Relaxed structures from a DFT study of MoF6 adsorbed on Mo(321) precovered with 10.8 H per nm²

They can include metastable forms and reference structures, such as a clean host or a free molecule. Learned potentials proposed many of the starting structures, and made any amorphous part.

A slab (F6H12Mo67), relaxed in rev-vdW-DF2 with the first 30 atoms held:
85
Lattice="9.9571 0 0 -1.9914 11.1768 0 0 0 25" pbc="T T F"
Mo 0 0 6
Mo 7.966 1.863 6
Mo 5.974 3.726 6
Mo 3.983 5.588 6
Mo 1.991 7.451 6
Mo 0 9.314 6
Mo 2.987 0.532 6.841
Mo 0.996 2.395 6.841
Mo 8.961 4.258 6.841
Mo 6.97 6.121 6.841
Mo 4.978 7.983 6.841
Mo 2.987 9.846 6.841
Mo 5.974 1.065 7.683
Mo 3.983 2.927 7.683
Mo 1.991 4.79 7.683
Mo 0 6.653 7.683
Mo 7.966 8.516 7.683
Mo 5.974 10.379 7.683
Mo 8.961 1.597 8.525
Mo 6.97 3.46 8.525
Mo 4.978 5.322 8.525
Mo 2.987 7.185 8.525
Mo 0.996 9.048 8.525
Mo -0.996 10.911 8.525
Mo 3.983 0.266 9.366
Mo 1.991 2.129 9.366
Mo 0 3.992 9.366
Mo 7.966 5.854 9.366
Mo 5.974 7.717 9.366
Mo 3.983 9.58 9.366
Mo 6.988 0.796 10.201
Mo 4.995 2.659 10.21
Mo 3.004 4.529 10.216
Mo 1.021 6.393 10.209
Mo -0.977 8.255 10.221
Mo 6.987 10.104 10.205
Mo 0.037 1.301 11.062
Mo 8 3.178 11.051
Mo 6.014 5.039 11.056
Mo 4.017 6.912 11.07
Mo 2.033 8.764 11.091
Mo 0.04 10.621 11.069
Mo 3.003 1.843 11.873
Mo 0.999 3.724 11.851
Mo -0.973 5.571 11.9
Mo 6.982 7.438 11.897
Mo 5.002 9.322 11.914
Mo 2.995 11.171 11.885
Mo 8.008 0.507 12.717
Mo 5.965 2.328 12.728
Mo 0.014 7.925 12.699
Mo 3.987 4.188 12.757
Mo 2.007 6.072 12.774
Mo 7.976 9.795 12.802
Mo 1.058 1.069 13.489
Mo 8.95 2.884 13.517
Mo 6.936 4.737 13.522
Mo 4.978 6.672 13.543
Mo 2.965 8.53 13.552
Mo 1.053 10.441 13.592
H 9.107 1.127 14.251
H 7.081 2.986 14.274
Mo 1.984 3.382 14.275
H 5.099 4.899 14.284
Mo -0.092 5.3 14.293
H 3.195 6.797 14.301
Mo 7.878 7.146 14.294
Mo 5.903 9.025 14.283
H -0.79 10.535 14.282
Mo 3.895 1.61 14.364
Mo 3.969 10.92 14.355
H -0.207 7.204 14.629
H 1.743 5.319 14.686
H 7.788 9.034 14.699
H 0.114 3.563 15.059
H 8.056 5.414 15.075
H 6.099 7.273 15.124
F 1.456 8.928 15.143
H 3.009 2.629 15.669
F 5.227 1.054 15.947
F 5.148 10.017 15.993
Mo 2.824 10.014 16.442
F 3.069 8.228 16.917
F 1.134 10.611 16.985
F 3.652 10.704 17.952

A slab (F6H12Mo67), relaxed in rev-vdW-DF2 with the first 30 atoms held:
85
Lattice="9.9571 0 0 -1.9914 11.1768 0 0 0 25" pbc="T T F"
Mo 0 0 6
Mo 7.966 1.863 6
Mo 5.974 3.726 6
Mo 3.983 5.588 6
Mo 1.991 7.451 6
Mo 0 9.314 6
Mo 2.987 0.532 6.841
Mo 0.996 2.395 6.841
Mo 8.961 4.258 6.841
Mo 6.97 6.121 6.841
Mo 4.978 7.983 6.841
Mo 2.987 9.846 6.841
Mo 5.974 1.065 7.683
Mo 3.983 2.927 7.683
Mo 1.991 4.79 7.683
Mo 0 6.653 7.683
Mo 7.966 8.516 7.683
Mo 5.974 10.379 7.683
Mo 8.961 1.597 8.525
Mo 6.97 3.46 8.525
Mo 4.978 5.322 8.525
Mo 2.987 7.185 8.525
Mo 0.996 9.048 8.525
Mo -0.996 10.911 8.525
Mo 3.983 0.266 9.366
Mo 1.991 2.129 9.366
Mo 0 3.992 9.366
Mo 7.966 5.854 9.366
Mo 5.974 7.717 9.366
Mo 3.983 9.58 9.366
Mo 6.987 0.797 10.204
Mo 4.997 2.662 10.209
Mo 3.005 4.528 10.213
Mo 1.022 6.386 10.215
Mo -0.978 8.252 10.221
Mo 6.987 10.102 10.206
Mo 0.033 1.294 11.059
Mo 8.015 3.179 11.053
Mo 6.009 5.036 11.054
Mo 4.017 6.906 11.064
Mo 2.032 8.768 11.088
Mo 0.036 10.62 11.069
Mo 2.999 1.851 11.859
Mo 1.022 3.714 11.911
Mo -0.981 5.57 11.903
Mo 6.99 7.435 11.89
Mo 4.999 9.325 11.924
Mo 3.001 11.171 11.876
Mo 8.017 0.51 12.715
Mo 5.992 2.342 12.722
Mo 0.017 7.928 12.695
Mo 4.014 4.209 12.772
Mo 2.023 6.09 12.764
Mo 7.971 9.796 12.813
Mo 1.046 1.049 13.519
Mo 8.933 2.883 13.526
Mo 6.945 4.776 13.494
Mo 4.98 6.658 13.508
Mo 2.969 8.541 13.548
Mo 1.056 10.397 13.573
H 9.112 1.127 14.263
Mo 3.943 1.546 14.296
H 7.062 3.031 14.281
Mo 1.937 3.427 14.299
Mo -0.08 5.309 14.3
H 3.195 6.803 14.287
Mo 7.87 7.146 14.302
Mo 5.906 9.014 14.287
H -0.784 10.507 14.283
Mo 3.983 10.946 14.358
H -0.209 7.213 14.623
H 3.807 3.535 14.659
H 1.771 5.332 14.651
H 7.781 9.039 14.713
H 2.099 1.74 15.142
H 0.106 3.566 15.051
H 8.081 5.417 15.076
H 6.093 7.235 15.116
F 1.482 8.935 15.168
F 5.226 1.06 15.976
F 5.143 10.028 15.99
Mo 2.839 10.045 16.461
F 3.087 8.268 16.962
F 1.147 10.639 16.996
F 3.68 10.72 17.971

A slab (F6H12Mo67, net moment 0.5 μB), relaxed in rev-vdW-DF2 with the first 30 atoms held:
85
Lattice="9.9571 0 0 -1.9914 11.1768 0 0 0 25" pbc="T T F"
Mo 0 0 6
Mo 7.966 1.863 6
Mo 5.974 3.726 6
Mo 3.983 5.588 6
Mo 1.991 7.451 6
Mo 0 9.314 6
Mo 2.987 0.532 6.841
Mo 0.996 2.395 6.841
Mo 8.961 4.258 6.841
Mo 6.97 6.121 6.841
Mo 4.978 7.983 6.841
Mo 2.987 9.846 6.841
Mo 5.974 1.065 7.683
Mo 3.983 2.927 7.683
Mo 1.991 4.79 7.683
Mo 0 6.653 7.683
Mo 7.966 8.516 7.683
Mo 5.974 10.379 7.683
Mo 8.961 1.597 8.525
Mo 6.97 3.46 8.525
Mo 4.978 5.322 8.525
Mo 2.987 7.185 8.525
Mo 0.996 9.048 8.525
Mo -0.996 10.911 8.525
Mo 3.983 0.266 9.366
Mo 1.991 2.129 9.366
Mo 0 3.992 9.366
Mo 7.966 5.854 9.366
Mo 5.974 7.717 9.366
Mo 3.983 9.58 9.366
Mo 6.988 0.799 10.206
Mo 5 2.664 10.215
Mo 3.008 4.525 10.216
Mo 1.02 6.388 10.207
Mo -0.981 8.26 10.21
Mo 6.985 10.104 10.208
Mo 0.033 1.295 11.051
Mo 8.015 3.184 11.056
Mo 6.002 5.037 11.059
Mo 4.022 6.909 11.068
Mo 2.03 8.771 11.088
Mo 0.034 10.614 11.068
Mo 2.999 1.842 11.863
Mo 1.031 3.708 11.903
Mo -0.988 5.588 11.854
Mo 6.994 7.432 11.902
Mo 4.99 9.333 11.927
Mo 2.997 11.163 11.877
Mo 8.01 0.511 12.715
Mo 5.977 2.32 12.724
Mo 2.018 6.072 12.746
Mo 0.012 7.903 12.709
Mo 3.983 4.205 12.801
Mo 7.973 9.802 12.799
Mo 1.04 1.077 13.538
Mo 8.959 2.911 13.489
Mo 6.99 4.752 13.517
Mo 4.965 6.69 13.543
Mo 2.959 8.518 13.56
Mo 1.047 10.389 13.572
H 9.114 1.157 14.257
Mo 3.924 1.506 14.32
H 7.092 3 14.262
Mo 1.879 3.451 14.277
H 5.191 4.927 14.252
Mo -0.031 5.284 14.277
H 3.119 6.75 14.296
Mo 7.887 7.153 14.308
Mo 5.909 9.022 14.286
H -0.789 10.507 14.265
Mo 3.971 10.937 14.366
H 3.771 3.433 14.678
H -0.217 7.233 14.658
H 7.784 9.043 14.705
H 8.083 5.436 15.104
H 6.089 7.269 15.121
H 2.052 1.729 15.153
F 1.479 8.963 15.184
H 1.024 4.462 15.608
F 5.225 1.086 15.989
F 5.149 10.056 15.981
Mo 2.826 10.089 16.499
F 3.074 8.316 17.005
F 1.133 10.679 17.024
F 3.696 10.766 17.991

A slab (F6H12Mo67), relaxed in rev-vdW-DF2 with the first 30 atoms held:
85
Lattice="9.9571 0 0 -1.9914 11.1768 0 0 0 25" pbc="T T F"
Mo 0 0 6
Mo 7.966 1.863 6
Mo 5.974 3.726 6
Mo 3.983 5.588 6
Mo 1.991 7.451 6
Mo 0 9.314 6
Mo 2.987 0.532 6.841
Mo 0.996 2.395 6.841
Mo 8.961 4.258 6.841
Mo 6.97 6.121 6.841
Mo 4.978 7.983 6.841
Mo 2.987 9.846 6.841
Mo 5.974 1.065 7.683
Mo 3.983 2.927 7.683
Mo 1.991 4.79 7.683
Mo 0 6.653 7.683
Mo 7.966 8.516 7.683
Mo 5.974 10.379 7.683
Mo 8.961 1.597 8.525
Mo 6.97 3.46 8.525
Mo 4.978 5.322 8.525
Mo 2.987 7.185 8.525
Mo 0.996 9.048 8.525
Mo -0.996 10.911 8.525
Mo 3.983 0.266 9.366
Mo 1.991 2.129 9.366
Mo 0 3.992 9.366
Mo 7.966 5.854 9.366
Mo 5.974 7.717 9.366
Mo 3.983 9.58 9.366
Mo 6.978 0.801 10.207
Mo 4.995 2.653 10.223
Mo 3.008 4.522 10.213
Mo 1.019 6.386 10.211
Mo -0.977 8.252 10.215
Mo 6.976 10.105 10.204
Mo 0.033 1.306 11.042
Mo 8.013 3.176 11.053
Mo 6.012 5.037 11.063
Mo 4.031 6.897 11.053
Mo 2.015 8.783 11.068
Mo 0.047 10.632 11.058
Mo 2.995 1.832 11.867
Mo 1.027 3.711 11.896
Mo -0.981 5.582 11.902
Mo 6.994 7.428 11.905
Mo 5.005 9.325 11.892
Mo 3.001 11.125 11.927
Mo 7.922 0.509 12.722
Mo 5.973 2.324 12.736
Mo 2.013 6.088 12.71
Mo 7.95 9.809 12.747
Mo 3.992 4.214 12.768
Mo 0.048 7.967 12.751
Mo 0.993 1.046 13.482
Mo 8.93 2.912 13.518
Mo 6.967 4.752 13.529
Mo 4.987 6.657 13.499
Mo 3.081 8.488 13.534
Mo 1.04 10.312 13.673
H 9.087 1.143 14.227
H -0.95 10.47 14.182
Mo 3.984 1.557 14.293
H 7.09 3.019 14.303
Mo 1.898 3.436 14.29
H 5.158 4.932 14.267
Mo -0.057 5.312 14.302
Mo 7.886 7.198 14.292
Mo 6.062 9.128 14.334
H -0.212 7.255 14.517
Mo 3.961 10.957 14.467
H 1.842 5.361 14.58
H 3.728 3.463 14.709
H 2.071 1.713 15.048
H 6.109 7.24 14.967
H 0.1 3.58 15.088
H 8.107 5.449 15.09
H 7.593 8.687 15.389
F 3.452 7.448 15.47
Mo 1.913 8.868 15.664
F 5.326 1.274 15.843
F 5.634 10.522 15.757
F 0.588 10.345 15.907
F 0.865 7.446 16.363
F 3.237 9.971 16.499

A slab (F6H12Mo67, net moment 0.7 μB), relaxed in rev-vdW-DF2 with the first 30 atoms held:
85
Lattice="9.9571 0 0 -1.9914 11.1768 0 0 0 25" pbc="T T F"
Mo 0 0 6
Mo 7.966 1.863 6
Mo 5.974 3.726 6
Mo 3.983 5.588 6
Mo 1.991 7.451 6
Mo 0 9.314 6
Mo 2.987 0.532 6.841
Mo 0.996 2.395 6.841
Mo 8.961 4.258 6.841
Mo 6.97 6.121 6.841
Mo 4.978 7.983 6.841
Mo 2.987 9.846 6.841
Mo 5.974 1.065 7.683
Mo 3.983 2.927 7.683
Mo 1.991 4.79 7.683
Mo 0 6.653 7.683
Mo 7.966 8.516 7.683
Mo 5.974 10.379 7.683
Mo 8.961 1.597 8.525
Mo 6.97 3.46 8.525
Mo 4.978 5.322 8.525
Mo 2.987 7.185 8.525
Mo 0.996 9.048 8.525
Mo -0.996 10.911 8.525
Mo 3.983 0.266 9.366
Mo 1.991 2.129 9.366
Mo 0 3.992 9.366
Mo 7.966 5.854 9.366
Mo 5.974 7.717 9.366
Mo 3.983 9.58 9.366
Mo 6.988 0.794 10.212
Mo 5.002 2.657 10.204
Mo 3.006 4.528 10.211
Mo 1.015 6.391 10.207
Mo -0.982 8.258 10.211
Mo 6.987 10.106 10.207
Mo 0.036 1.304 11.062
Mo 8.009 3.175 11.058
Mo 6.015 5.04 11.06
Mo 4.016 6.918 11.062
Mo 2.028 8.767 11.085
Mo 0.046 10.624 11.081
Mo 3.014 1.857 11.888
Mo 1.014 3.722 11.862
Mo -0.97 5.572 11.891
Mo 6.982 7.431 11.899
Mo 4.987 9.322 11.914
Mo 2.996 11.168 11.895
Mo 8.01 0.513 12.731
Mo 5.977 2.348 12.743
Mo 3.992 4.218 12.736
Mo 0.016 7.934 12.71
Mo 2.006 6.062 12.755
Mo 7.955 9.793 12.774
Mo 1.059 1.08 13.523
Mo 8.983 2.896 13.533
Mo 6.959 4.748 13.525
Mo 4.954 6.68 13.55
Mo 2.951 8.515 13.549
Mo 1.049 10.426 13.593
H -0.854 10.452 14.165
H 9.12 1.147 14.286
Mo 3.974 1.714 14.343
H 7.11 2.989 14.273
Mo 1.951 3.453 14.294
H 5.123 4.903 14.265
Mo -0.049 5.305 14.252
H 3.118 6.743 14.298
Mo 7.879 7.162 14.294
Mo 5.899 9.018 14.286
Mo 3.949 10.92 14.354
H -0.198 7.242 14.612
H 7.779 9.041 14.693
H 2.46 0.575 14.874
H 0.16 3.636 15.139
H 8.076 5.451 15.091
H 6.09 7.265 15.119
F 1.594 8.956 15.22
H 3.252 2.921 15.577
F 5.224 0.967 15.98
F 5.223 10.038 16.014
Mo 3.018 9.951 16.564
F 3.271 8.156 16.982
F 1.343 10.481 17.184
F 3.864 10.694 18.043
